Relaxed structures: CuAl3As2Se2

In CuAl3As2Se2, every Al atom was replaced by Ga or In. Each began in the structure of CuAl3As2Se2, and the atoms and the lattice relaxed within its symmetry.

CuGa3As2Se2 (P-4m2), relaxed in PBEsol (VASP):
{"group": "P-4m2", "cell": {"a": 3.979, "c": 11.205}, "sites": [["As", "2g", 0, 0.5, 0.3729], ["Cu", "1a", 0, 0, 0], ["Ga", "1d", 0, 0, 0.5], ["Ga", "2f", 0.5, 0.5, 0.247], ["Se", "2g", 0, 0.5, 0.8828]]}

CuGa3As2Se2 (P-4m2), relaxed in LDA (GPAW):
{"group": "P-4m2", "cell": {"a": 3.952, "c": 11.112}, "sites": [["As", "2g", 0, 0.5, 0.3723], ["Cu", "1a", 0, 0, 0], ["Ga", "1d", 0, 0, 0.5], ["Ga", "2f", 0.5, 0.5, 0.246], ["Se", "2g", 0, 0.5, 0.8843]]}

CuIn3As2Se2 (P-4m2), relaxed in LDA (GPAW):
{"group": "P-4m2", "cell": {"a": 4.178, "c": 11.576}, "sites": [["As", "2g", 0, 0.5, 0.3675], ["Cu", "1a", 0, 0, 0], ["In", "1d", 0, 0, 0.5], ["In", "2f", 0.5, 0.5, 0.2359], ["Se", "2g", 0, 0.5, 0.8994]]}

CuGa3As2Se2 (P-4m2), held on the lattice of CuAl3As2Se2, relaxed in r2SCAN (VASP):
{"group": "P-4m2", "cell": {"a": 3.973, "c": 11.264}, "sites": [["As", "2g", 0, 0.5, 0.3736], ["Cu", "1a", 0, 0, 0], ["Ga", "1d", 0, 0, 0.5], ["Ga", "2f", 0.5, 0.5, 0.2484], ["Se", "2g", 0, 0.5, 0.8801]]}

CuGa3As2Se2 (P-4m2), held on the lattice of CuAl3As2Se2, relaxed in PBEsol (VASP):
{"group": "P-4m2", "cell": {"a": 3.973, "c": 11.213}, "sites": [["As", "2g", 0, 0.5, 0.3729], ["Cu", "1a", 0, 0, 0], ["Ga", "1d", 0, 0, 0.5], ["Ga", "2f", 0.5, 0.5, 0.247], ["Se", "2g", 0, 0.5, 0.8827]]}

CuGa3As2Se2 (P-4m2), held on the lattice of CuAl3As2Se2, relaxed in LDA (GPAW):
{"group": "P-4m2", "cell": {"a": 3.94, "c": 11.104}, "sites": [["As", "2g", 0, 0.5, 0.3724], ["Cu", "1a", 0, 0, 0], ["Ga", "1d", 0, 0, 0.5], ["Ga", "2f", 0.5, 0.5, 0.246], ["Se", "2g", 0, 0.5, 0.8842]]}
